Relaxed surfaces of TlGa7Ag16B8O32 (I-4)

Miller indices refer to the conventional cell with roughly a = 9.8 Å, c = 15.1 Å. A slab's termination, or an adsorbate's site, needn't be the most stable one. Unless it was free, the lattice is the bulk crystal's, which may come from another functional.

A (101) slab (32 Ag, 16 B, 14 Ga, 64 O and 2 Tl atoms), relaxed in r2SCAN with the first 58 atoms held:
128
Lattice="9.8294 0 0 -4.9147 9.027 0 0 0 30.0542" pbc="T T F"
Ag 0 3.156 11.431
Ag 4.915 3.176 11.444
Ag -2.416 7.563 11.459
Ag 2.376 7.748 11.531
O 7.98 1.76 11.677
O 3.199 1.745 11.827
O 0.593 6.213 11.757
O 5.465 6.263 11.757
Ag 4.928 0.235 12.472
Ag -2.451 4.782 12.471
Ag 2.451 4.768 12.493
Ag -0.021 0.257 12.572
Ga 7.393 1.845 13.432
O 6.015 3.073 13.423
Ga 2.522 1.855 13.541
Ga 0 6.351 13.505
Ga 4.915 6.363 13.512
O 1.119 3.067 13.551
O -1.391 7.57 13.588
O 3.531 7.599 13.591
O 6.742 0.223 14.052
O -0.593 4.698 14.091
O 4.364 4.719 14.136
O 1.895 0.237 14.177
O -1.022 2.351 14.508
B 0.019 3.407 14.502
B 5.02 3.423 14.462
B 2.439 7.978 14.538
O 3.948 2.396 14.592
O -3.531 6.938 14.609
O 1.391 6.924 14.584
B -2.439 7.957 14.57
Ag 2.416 4.976 15.445
Ag 0 0.5 15.566
Ag 4.915 0.519 15.579
Ag -2.376 5.118 15.584
O 5.804 3.487 15.705
O 0.607 3.512 15.871
O -1.827 8.031 15.929
O 3.019 8.151 15.891
Ag 2.379 2.049 16.547
Ag 7.45 2.027 16.582
Ag -0.013 6.593 16.584
Ag 4.935 6.694 16.563
O 3.405 5.17 17.537
Ga 0 3.664 17.62
Tl 4.915 3.675 17.627
Ga 2.393 8.228 17.628
O 1.022 0.287 17.688
O 5.881 0.382 17.694
O -1.418 4.835 17.724
Ga -2.478 8.125 17.663
O 4.025 1.843 18.238
O -0.607 2.005 18.193
O 1.716 6.619 18.226
O -3.066 6.488 18.301
B 2.397 5.356 18.593
B -0.019 0.712 18.655
O -3.813 9.005 7.178
Ag -2.96 7.046 7.286
Ag 2.099 1.916 7.41
Ag 4.533 5.534 7.517
Ag -0.322 6.497 7.457
Ag 7.051 1.073 7.567
O -1.994 5.041 7.631
O 0.638 8.492 7.713
O 2.996 3.927 7.758
Ag -0.258 3.351 8.396
Ag 4.879 2.855 8.554
Ag 2.414 7.399 8.57
Tl -4.651 9.013 9.117
O 8.423 1.477 9.275
Ga -2.53 4.72 9.369
O 0.93 5.519 9.425
O 5.778 5.752 9.439
Ga -0.05 8.94 9.401
O 3.461 1.098 9.482
Ga 2.392 4.379 9.459
O 6.701 2.99 9.883
O -0.634 7.31 10.007
O 4.08 7.324 10.005
O 1.812 2.752 10.098
B 7.358 1.689 10.33
O 6.334 0.613 10.36
B -0.054 6.044 10.443
B 2.501 1.517 10.542
B 4.779 6.078 10.457
O -1.163 5.048 10.573
O 3.737 5.023 10.573
O 1.474 0.491 10.803
O 1.421 4.234 18.642
B 4.812 0.662 18.699
O 3.794 8.726 18.725
B -2.373 5.248 18.788
O -1.079 8.58 18.78
O 6.45 4.195 19.03
Ag 4.899 6.733 19.55
Ag 7.363 2.125 19.571
Ag 2.334 2.274 19.645
Ag 0.095 6.799 19.763
O 3.038 5.467 19.916
O 0.583 0.849 19.981
O 5.448 0.894 19.996
O -1.695 5.466 20.07
Ag 0.134 3.993 20.731
Ag -2.307 8.503 20.796
Ag 2.601 8.526 20.777
Ag 5.066 4.039 20.89
Ga 2.623 5.486 21.749
Ga 0.184 0.938 21.809
Ga 5.087 0.973 21.834
Ga -2.216 5.48 21.886
O -0.935 2.376 22.032
O 1.493 6.911 22.049
O 3.967 2.408 22.102
O -3.41 6.875 22.054
O 2.033 3.805 22.203
B 2.597 2.54 22.261
B 7.54 2.54 22.283
O 7.015 3.812 22.345
B 5.06 7.029 22.266
O 4.513 8.297 22.287
O 1.844 1.409 22.416
O 6.766 1.417 22.403
O 4.281 5.908 22.397
B 0.141 7.071 22.36
O -0.397 8.343 22.365
O -0.609 5.957 22.595

A (100) slab (48 Ag, 24 B, 21 Ga, 96 O and 3 Tl atoms), relaxed in r2SCAN with the first 106 atoms held:
192
Lattice="9.8294 0 0 0 15.1437 0 0 0 31.2911" pbc="T T F"
O 6.425 8.776 11.62
O 3.066 10.298 11.697
O 3.088 2.729 11.85
O 7.934 2.809 11.753
O 8.113 10.367 11.831
O 9.222 6.479 12.115
O 4.321 14.076 12.122
O 9.279 14.118 12.149
O 4.025 6.367 12.241
O 1.1 12.349 12.447
O 1.022 4.763 12.626
O 5.881 4.846 12.58
O 6.034 12.415 12.558
Ag 2.539 0.097 13.147
Ag 0.021 1.952 13.11
Ga 2.478 11.324 13.123
B 0.105 13.208 13.128
Ag 7.331 15.046 13.107
Ag 4.902 1.879 13.182
Ga 7.307 3.82 13.168
B 4.809 5.636 13.249
B 9.81 5.645 13.206
Ag 2.376 7.669 13.23
Ag 0.013 9.451 13.194
Ga 7.437 11.391 13.209
B 4.934 13.217 13.17
Ga 2.437 3.752 13.253
Ag 7.414 7.475 13.27
Ag 4.894 9.524 13.266
O 8.71 4.843 13.819
O 3.893 12.334 13.75
O 8.863 12.418 13.797
O 3.814 4.777 13.93
O 0.89 13.939 14.136
O 5.465 6.546 14.227
O 0.593 6.504 14.254
O 5.522 14.05 14.262
O 6.631 2.795 14.545
O 1.827 10.301 14.526
O 6.81 10.381 14.624
O 1.849 2.726 14.679
O 8.32 1.204 14.756
O 3.531 8.665 15.038
O 3.496 1.025 15.095
O 8.438 8.639 15.052
B 7.312 1.935 15.54
Tl 0 0 15.646
Ag 0 3.763 15.646
Ag 4.915 3.786 15.646
Ag 7.378 5.692 15.633
Ga 0 7.572 15.646
Ga 4.915 7.586 15.646
B 2.439 9.498 15.626
Ag 0 11.381 15.646
Ag 4.915 11.358 15.646
Ag 7.294 13.191 15.625
Ga 4.915 15.13 15.646
Ag 2.451 5.692 15.659
B 7.39 9.498 15.665
Ag 2.536 13.191 15.666
B 2.518 1.935 15.751
O 6.333 1.025 16.196
O 1.391 8.639 16.239
O 6.299 8.665 16.253
O 1.51 1.204 16.535
O 7.98 2.726 16.612
O 3.199 2.795 16.746
O 3.019 10.381 16.667
O 8.003 10.301 16.765
O 9.236 6.504 17.037
O 4.308 14.05 17.029
O 4.364 6.546 17.064
O 8.94 13.939 17.155
O 6.015 4.777 17.362
O 1.119 4.843 17.472
O 5.936 12.334 17.541
O 0.967 12.418 17.495
Ga 7.393 3.752 18.038
B 5.02 5.636 18.043
Ag 2.416 7.475 18.022
Ag 4.935 9.524 18.025
Ag 7.291 0.097 18.144
Ag 4.928 1.879 18.109
Ga 2.522 3.82 18.124
B 0.019 5.645 18.085
Ag 7.453 7.669 18.061
Ag 9.816 9.451 18.097
Ga 2.393 11.391 18.082
B 4.895 13.217 18.121
Ag 9.809 1.952 18.181
Ga 7.351 11.324 18.168
B 9.724 13.208 18.163
Ag 2.499 15.046 18.184
O 3.948 4.846 18.711
O 8.808 4.763 18.665
O 3.796 12.415 18.733
O 8.729 12.349 18.844
O 5.804 6.367 19.05
O 0.551 14.118 19.142
O 0.607 6.479 19.176
O 5.508 14.076 19.169
O 6.742 2.729 19.441
O 1.895 2.809 19.539
O 1.716 10.367 19.46
O 6.764 10.298 19.594
O 3.405 8.776 19.671
Ag 2.496 14.597 7.409
O 0.298 14.743 7.546
O 1.319 12.603 7.639
O 4.542 14.498 7.617
O 6.013 12.552 7.746
O 8.782 12.762 8.15
Ag 7.786 14.92 8.169
Ag 5.466 1.215 8.34
B 0.271 13.432 8.261
B 5.063 13.391 8.421
Ag 0.939 1.46 8.475
Ga 2.411 11.664 8.711
Ga 7.333 11.784 8.666
O 3.954 12.509 9.015
O 6.687 2.534 9.575
O 5.742 14.037 9.612
O 1.671 10.373 9.687
O 6.921 10.356 9.718
O 0.571 13.676 9.702
O 1.92 2.883 9.758
O 3.649 9.052 9.766
O 3.464 1.031 10.143
O 8.378 0.948 10.173
O 8.405 8.521 10.232
Tl 4.933 7.43 10.336
Ag 5.443 4.069 10.411
B 2.536 9.503 10.53
Ag 9.638 11.539 10.576
B 7.296 1.848 10.702
Ag 9.814 3.464 10.691
Ag 2.86 4.992 10.744
Ag 4.968 11.104 10.706
Ga 0.027 15.141 10.733
Ga 4.89 0.074 10.776
B 2.495 1.934 10.754
Ag 7.291 6.098 10.77
B 7.448 9.474 10.838
Ag 2.55 13.44 10.846
Ag 7.45 13.374 10.864
Ga 9.817 7.906 11.102
O 1.706 8.338 11.069
O 1.362 1.102 11.374
O 6.28 1.073 11.466
O 3.549 1.073 19.825
O 8.468 1.102 19.917
Ga 0.013 7.906 20.189
O 8.124 8.338 20.222
Ag 2.379 13.374 20.427
Ag 7.28 13.44 20.445
Ga 4.94 0.074 20.515
B 7.334 1.934 20.537
Ag 6.97 4.992 20.548
Ag 2.539 6.098 20.521
B 2.381 9.474 20.453
B 2.534 1.848 20.589
Ag 0.015 3.464 20.6
Ag 4.861 11.104 20.585
Ga 9.803 15.141 20.558
Ag 0.191 11.539 20.715
B 7.293 9.503 20.761
Ag 4.387 4.069 20.88
Tl 4.896 7.43 20.955
O 1.451 0.948 21.118
O 6.365 1.031 21.148
O 1.425 8.521 21.059
O 7.91 2.883 21.533
O 6.181 9.052 21.525
O 2.909 10.356 21.573
O 8.159 10.373 21.604
O 9.259 13.676 21.59
O 3.142 2.534 21.717
O 4.088 14.037 21.679
O 5.876 12.509 22.277
Ga 7.418 11.664 22.58
Ga 2.497 11.784 22.625
Ag 8.891 1.46 22.816
B 4.766 13.391 22.871
Ag 4.363 1.215 22.951
B 9.559 13.432 23.03
O 1.048 12.762 23.142
Ag 2.044 14.92 23.122
O 3.816 12.552 23.545
O 8.51 12.603 23.652
O 5.287 14.498 23.674
O 9.532 14.743 23.746
Ag 7.333 14.597 23.882

A (100) slab (48 Ag, 24 B, 21 Ga, 96 O and 3 Tl atoms), relaxed in r2SCAN with the first 106 atoms held:
192
Lattice="9.8294 0 0 0 15.1437 0 0 0 31.2911" pbc="T T F"
O 6.425 8.776 11.62
O 3.066 10.298 11.697
O 3.088 2.729 11.85
O 7.934 2.809 11.753
O 8.113 10.367 11.831
O 9.222 6.479 12.115
O 4.321 14.076 12.122
O 9.279 14.118 12.149
O 4.025 6.367 12.241
O 1.1 12.349 12.447
O 1.022 4.763 12.626
O 5.881 4.846 12.58
O 6.034 12.415 12.558
Ag 2.539 0.097 13.147
Ag 0.021 1.952 13.11
Ga 2.478 11.324 13.123
B 0.105 13.208 13.128
Ag 7.331 15.046 13.107
Ag 4.902 1.879 13.182
Ga 7.307 3.82 13.168
B 4.809 5.636 13.249
B 9.81 5.645 13.206
Ag 2.376 7.669 13.23
Ag 0.013 9.451 13.194
Ga 7.437 11.391 13.209
B 4.934 13.217 13.17
Ga 2.437 3.752 13.253
Ag 7.414 7.475 13.27
Ag 4.894 9.524 13.266
O 8.71 4.843 13.819
O 3.893 12.334 13.75
O 8.863 12.418 13.797
O 3.814 4.777 13.93
O 0.89 13.939 14.136
O 5.465 6.546 14.227
O 0.593 6.504 14.254
O 5.522 14.05 14.262
O 6.631 2.795 14.545
O 1.827 10.301 14.526
O 6.81 10.381 14.624
O 1.849 2.726 14.679
O 8.32 1.204 14.756
O 3.531 8.665 15.038
O 3.496 1.025 15.095
O 8.438 8.639 15.052
B 7.312 1.935 15.54
Tl 0 0 15.646
Ag 0 3.763 15.646
Ag 4.915 3.786 15.646
Ag 7.378 5.692 15.633
Ga 0 7.572 15.646
Ga 4.915 7.586 15.646
B 2.439 9.498 15.626
Ag 0 11.381 15.646
Ag 4.915 11.358 15.646
Ag 7.294 13.191 15.625
Ga 4.915 15.13 15.646
Ag 2.451 5.692 15.659
B 7.39 9.498 15.665
Ag 2.536 13.191 15.666
B 2.518 1.935 15.751
O 6.333 1.025 16.196
O 1.391 8.639 16.239
O 6.299 8.665 16.253
O 1.51 1.204 16.535
O 7.98 2.726 16.612
O 3.199 2.795 16.746
O 3.019 10.381 16.667
O 8.003 10.301 16.765
O 9.236 6.504 17.037
O 4.308 14.05 17.029
O 4.364 6.546 17.064
O 8.94 13.939 17.155
O 6.015 4.777 17.362
O 1.119 4.843 17.472
O 5.936 12.334 17.541
O 0.967 12.418 17.495
Ga 7.393 3.752 18.038
B 5.02 5.636 18.043
Ag 2.416 7.475 18.022
Ag 4.935 9.524 18.025
Ag 7.291 0.097 18.144
Ag 4.928 1.879 18.109
Ga 2.522 3.82 18.124
B 0.019 5.645 18.085
Ag 7.453 7.669 18.061
Ag 9.816 9.451 18.097
Ga 2.393 11.391 18.082
B 4.895 13.217 18.121
Ag 9.809 1.952 18.181
Ga 7.351 11.324 18.168
B 9.724 13.208 18.163
Ag 2.499 15.046 18.184
O 3.948 4.846 18.711
O 8.808 4.763 18.665
O 3.796 12.415 18.733
O 8.729 12.349 18.844
O 5.804 6.367 19.05
O 0.551 14.118 19.142
O 0.607 6.479 19.176
O 5.508 14.076 19.169
O 6.742 2.729 19.441
O 1.895 2.809 19.539
O 1.716 10.367 19.46
O 6.764 10.298 19.594
O 3.405 8.776 19.671
Ag 2.497 14.591 7.407
O 0.299 14.742 7.544
O 1.307 12.594 7.642
O 4.544 14.489 7.626
O 5.99 12.527 7.751
O 8.767 12.778 8.141
Ag 7.798 14.965 8.153
Ag 5.453 1.213 8.346
B 0.263 13.433 8.259
B 5.059 13.381 8.431
Ag 0.949 1.455 8.472
Ga 2.405 11.664 8.712
Ga 7.33 11.794 8.663
O 3.945 12.504 9.04
O 6.679 2.532 9.58
O 5.747 14.023 9.616
O 1.683 10.35 9.676
O 6.919 10.365 9.724
O 0.56 13.672 9.701
O 1.921 2.879 9.759
O 3.679 9.04 9.794
O 3.464 1.025 10.147
O 8.378 0.952 10.174
O 8.411 8.532 10.232
Tl 4.964 7.379 10.323
Ag 5.441 4.102 10.369
B 2.544 9.489 10.527
Ag 9.651 11.527 10.574
B 7.292 1.849 10.705
Ag 9.811 3.459 10.685
Ag 2.856 4.992 10.747
Ag 4.967 11.013 10.688
Ga 0.025 15.141 10.731
Ga 4.895 0.067 10.772
B 2.496 1.932 10.755
Ag 7.332 6.058 10.767
B 7.451 9.471 10.845
Ag 2.546 13.447 10.842
Ag 7.457 13.369 10.864
Ga 9.82 7.908 11.102
O 1.714 8.327 11.062
O 1.361 1.101 11.377
O 6.281 1.07 11.47
O 3.548 1.07 19.822
O 8.469 1.101 19.915
Ga 0.009 7.908 20.19
O 8.116 8.327 20.229
B 2.379 9.471 20.446
Ag 2.373 13.369 20.428
Ag 7.283 13.447 20.449
Ga 4.935 0.067 20.519
B 7.333 1.932 20.536
Ag 6.974 4.992 20.544
Ag 2.498 6.058 20.524
B 2.537 1.849 20.586
Ag 0.018 3.459 20.607
Ag 4.862 11.013 20.603
Ga 9.804 15.141 20.56
Ag 0.179 11.527 20.717
B 7.286 9.489 20.764
Ag 4.389 4.102 20.923
Tl 4.865 7.379 20.968
O 1.451 0.952 21.117
O 6.365 1.025 21.144
O 1.419 8.532 21.059
O 7.909 2.879 21.532
O 6.15 9.04 21.497
O 2.91 10.365 21.567
O 8.147 10.35 21.616
O 9.269 13.672 21.59
O 3.15 2.532 21.711
O 4.083 14.023 21.675
O 5.884 12.504 22.251
Ga 7.425 11.664 22.579
Ga 2.499 11.794 22.628
Ag 8.881 1.455 22.819
Ag 4.376 1.213 22.945
B 4.77 13.381 22.861
B 9.567 13.433 23.033
Ag 2.031 14.965 23.138
O 1.062 12.778 23.151
O 3.84 12.527 23.541
O 8.523 12.594 23.649
O 5.286 14.489 23.666
O 9.531 14.742 23.747
Ag 7.332 14.591 23.884

A (110) slab (32 Ag, 16 B, 14 Ga, 64 O and 2 Tl atoms), relaxed in r2SCAN with the first 47 atoms held:
128
Lattice="10.2782 0 0 -0.878 10.2406 0 0 0 27.5213" pbc="T T F"
Ag 10.187 0.045 11.212
Ga 1.957 7.681 11.239
Ag 5.139 0 11.299
Ga 2.34 2.57 11.299
Ag -0.439 5.12 11.299
Ga 7.06 7.671 11.299
Ga 7.493 2.514 11.36
Ag 4.647 5.207 11.386
O 2.184 9.444 11.735
O 2.497 4.337 11.849
O 7.725 4.261 11.917
O 7.236 9.4 11.913
O 2.691 1.415 12.692
O 7.484 6.537 12.707
O 2.351 6.597 12.691
O 7.848 1.384 12.784
B 1.701 10.189 12.92
Ag 10.042 2.63 12.967
B 2.124 5.162 13.036
Ag 9.616 7.589 12.996
Ag 4.481 7.661 13.032
Ag 4.906 2.566 13.05
B 7.295 5.098 13.063
O 0.306 9.749 13.078
B 6.72 10.183 13.069
O 5.286 9.891 13.291
O 5.868 4.814 13.371
O 0.698 4.915 13.362
O 2.965 4.808 14.21
O 2.477 9.864 14.15
O 8.119 4.809 14.274
O 7.366 9.805 14.336
Ag 2.48 2.558 14.746
Ga 4.195 10.219 14.743
Tl 0 0 14.774
Ag 7.506 2.545 14.774
Ga 4.7 5.12 14.774
Ga -0.423 5.188 14.806
Ag 7.063 7.551 14.803
Ag 1.894 7.696 14.774
O 0.26 2.064 15.213
O 5.302 1.74 15.275
O 4.863 6.876 15.339
O -0.216 6.931 15.398
O 5.105 3.983 16.178
O 4.563 9.125 16.187
O -0.003 4.129 16.258
O 7.752 9.798 6.906
O 8.001 4.801 7.083
O 2.369 4.337 7.342
O 2.293 10.146 7.334
Ag 2.321 2.154 7.487
Ag 6.992 3.05 7.65
Ag 6.711 8.144 7.595
Ag 1.495 8.108 7.732
Tl 4.013 5.324 7.862
Ga 9.376 5.126 8.098
Ga 8.923 10.236 8.108
Ga 4.637 0.19 8.263
O -0.164 6.755 8.444
O 5.12 6.96 8.428
O 0.209 1.62 8.486
O 5.432 1.795 8.506
O -0.139 3.911 9.219
O -0.5 9.029 9.206
O 4.674 9.174 9.212
O 5.079 4.029 9.405
Ag 7.56 0.112 9.527
B 9.999 2.483 9.576
Ag 7.046 5.224 9.56
B 9.612 7.589 9.58
B 4.502 7.723 9.574
Ag 2.32 0.096 9.689
B 4.916 2.615 9.689
Ag 1.874 5.046 9.658
O 3.087 7.361 9.766
O 8.583 2.135 9.904
O 3.498 2.232 9.901
O 8.203 7.264 9.887
O 0.569 2.264 10.805
O 0.2 7.341 10.769
O 5.291 7.447 10.788
O 5.724 2.231 10.886
Ag 2.102 5.175 16.422
Ag 7.552 0.003 16.543
B 4.949 2.529 16.472
B -0.162 2.692 16.485
Ag 7.285 5.049 16.499
B 4.447 7.679 16.52
O -0.337 9.074 16.526
Ag 1.723 10.218 16.488
B -0.623 7.625 16.652
O 3.526 2.194 16.78
O 8.691 2.304 16.802
O 8.213 7.342 16.869
O 3.019 7.358 16.875
O 0.68 2.232 17.612
O 5.8 2.154 17.602
O 5.3 7.373 17.676
O 0.158 7.162 17.844
Ag 9.952 0.314 18.244
Ga 7.509 2.463 18.243
Ga 2.386 2.574 18.167
Ag 4.717 5.212 18.22
Ag 4.995 0.043 18.272
Ga 1.896 7.58 18.333
Ga 7.028 7.574 18.266
Ag 9.823 5.073 18.625
O 2.665 4.308 18.701
O 7.734 4.205 18.798
O 7.328 9.278 18.923
O 2.043 9.311 18.98
O 2.929 1.384 19.502
B 2.291 0.129 19.629
O 7.614 1.232 19.596
B 6.908 5.044 19.595
O 7.308 6.389 19.633
B 6.396 10.121 19.607
B 1.932 5.049 19.66
O 2.279 6.417 19.726
Ag -0.701 8.201 19.88
Ag 4.946 2.558 20.035
Ag 4.389 7.572 20.104
O 5.815 4.579 20.213
O 5.295 9.611 20.173
O 1.112 0.044 20.283
O 0.969 4.475 20.395
Ag 0.651 2.312 20.548

A (001) slab (32 Ag, 16 B, 14 Ga, 64 O and 2 Tl atoms), relaxed in r2SCAN with the first 56 atoms held:
128
Lattice="9.8294 0 0 0 9.8294 0 0 0 29.6116" pbc="T T F"
B 2.439 0.019 11.82
Ag 4.894 2.379 11.794
B 7.432 4.809 11.811
B 2.397 5.02 11.811
Ag 4.935 7.45 11.794
B 7.39 9.81 11.82
Ag 0.013 2.451 11.867
Ag 9.816 7.378 11.867
O 6.425 4.025 12.542
O 3.405 5.804 12.542
O 3.531 0.607 12.653
O 8.438 0.593 12.679
O 1.418 4.364 12.721
O 8.411 5.465 12.721
O 1.391 9.236 12.679
O 6.299 9.222 12.653
Ag 2.376 2.416 13.649
Ag 7.453 7.414 13.649
Ga 0 0 13.746
Ga 4.915 0 13.733
Tl 4.915 4.915 13.746
Ag 7.414 2.376 13.844
Ga 0 4.915 13.76
Ag 2.416 7.453 13.844
O 0.593 1.391 14.814
O 5.465 1.418 14.772
O 9.222 3.531 14.84
O 0.607 6.299 14.84
O 4.364 8.411 14.772
O 9.236 8.438 14.814
O 4.025 3.405 14.951
O 5.804 6.425 14.951
Ag 7.378 0.013 15.626
Ag 2.451 9.816 15.626
B 4.809 2.397 15.682
B 9.81 2.439 15.673
Ag 2.379 4.935 15.699
Ag 7.45 4.894 15.699
B 0.019 7.39 15.673
B 5.02 7.432 15.682
O 3.814 1.716 16.541
O 8.71 1.827 16.476
O 5.881 3.066 16.473
O 3.948 6.764 16.473
O 1.119 8.003 16.476
O 6.015 8.113 16.541
O 1.022 3.019 16.556
O 8.808 6.81 16.556
Ag 4.915 0 17.532
Ga 7.307 2.478 17.499
Ag 0 4.915 17.532
Ag 4.915 4.915 17.51
Ga 2.522 7.351 17.499
Ag 0 0 17.555
Ga 2.437 2.393 17.566
Ga 7.393 7.437 17.566
Ag 9.776 9.44 6.868
O 9.371 7.457 6.993
O 0.838 1.471 7.349
O 4.459 3.914 7.449
Ag 2.591 4.868 7.554
Ag 6.109 5.432 7.589
Ag 2.604 0.194 7.67
O 0.701 5.64 7.937
O 4.417 8.973 8.004
B 0.115 6.986 8.16
B 0.209 2.053 8.384
B 4.838 3.033 8.409
B 4.802 7.816 8.548
O 6.175 7.468 8.581
O 8.754 1.749 8.764
O 6.166 3.066 8.802
O 1.057 7.913 8.832
O 3.954 2.145 9.03
O 3.932 6.874 9.105
O 0.913 3.004 9.161
O 8.86 6.615 9.19
Ag 9.61 4.749 9.515
Ga 7.453 2.387 9.884
Ag 0.042 9.647 9.924
Ag 4.959 0.134 9.991
Ga 2.48 2.531 10.045
Ga 7.356 7.294 9.973
Ga 2.372 7.379 9.964
Ag 4.876 4.992 10.155
O 8.175 3.842 10.882
O 1.678 5.961 10.935
O 1.817 1.099 11.004
O 6.799 1.058 10.975
O 6.77 5.882 11.037
O 7.96 8.729 10.981
O 3.032 8.795 10.981
O 3.077 3.938 11.054
O 1.836 0.939 18.54
O 3.05 3.855 18.483
O 6.629 6.08 18.539
O 6.761 1.05 18.554
O 7.819 3.922 18.599
O 3.141 8.733 18.552
O 1.978 6.035 18.694
O 8.012 8.764 18.69
Ag 4.98 7.566 19.224
Ag 5.07 2.641 19.291
B 2.604 0.033 19.414
B 2.275 4.767 19.357
B 7.206 5.011 19.382
B 7.416 0.096 19.489
Ag 0 2.013 19.493
O 1.012 4.076 19.747
O 3.742 0.825 19.912
Ag 0.084 8.189 19.861
O 6.097 4.479 20.237
O 8.265 5.624 20.241
O 8.396 0.671 20.33
O 6.346 9.268 20.366
O 1.85 9.306 20.543
O 3.036 4.95 20.663
Ga 9.367 4.286 20.77
Ga 4.752 5.503 20.898
Ga 4.999 0.367 21.133
Ag 7.305 7.397 21.171
Ag 3.299 8.084 21.434
Ag 3.628 3.069 21.66
O 4.966 6.922 21.947
Ag 6.978 2.541 22.099
O 9.012 3.212 22.118
Tl 9.706 0.829 22.364
O 5.05 1.616 22.403
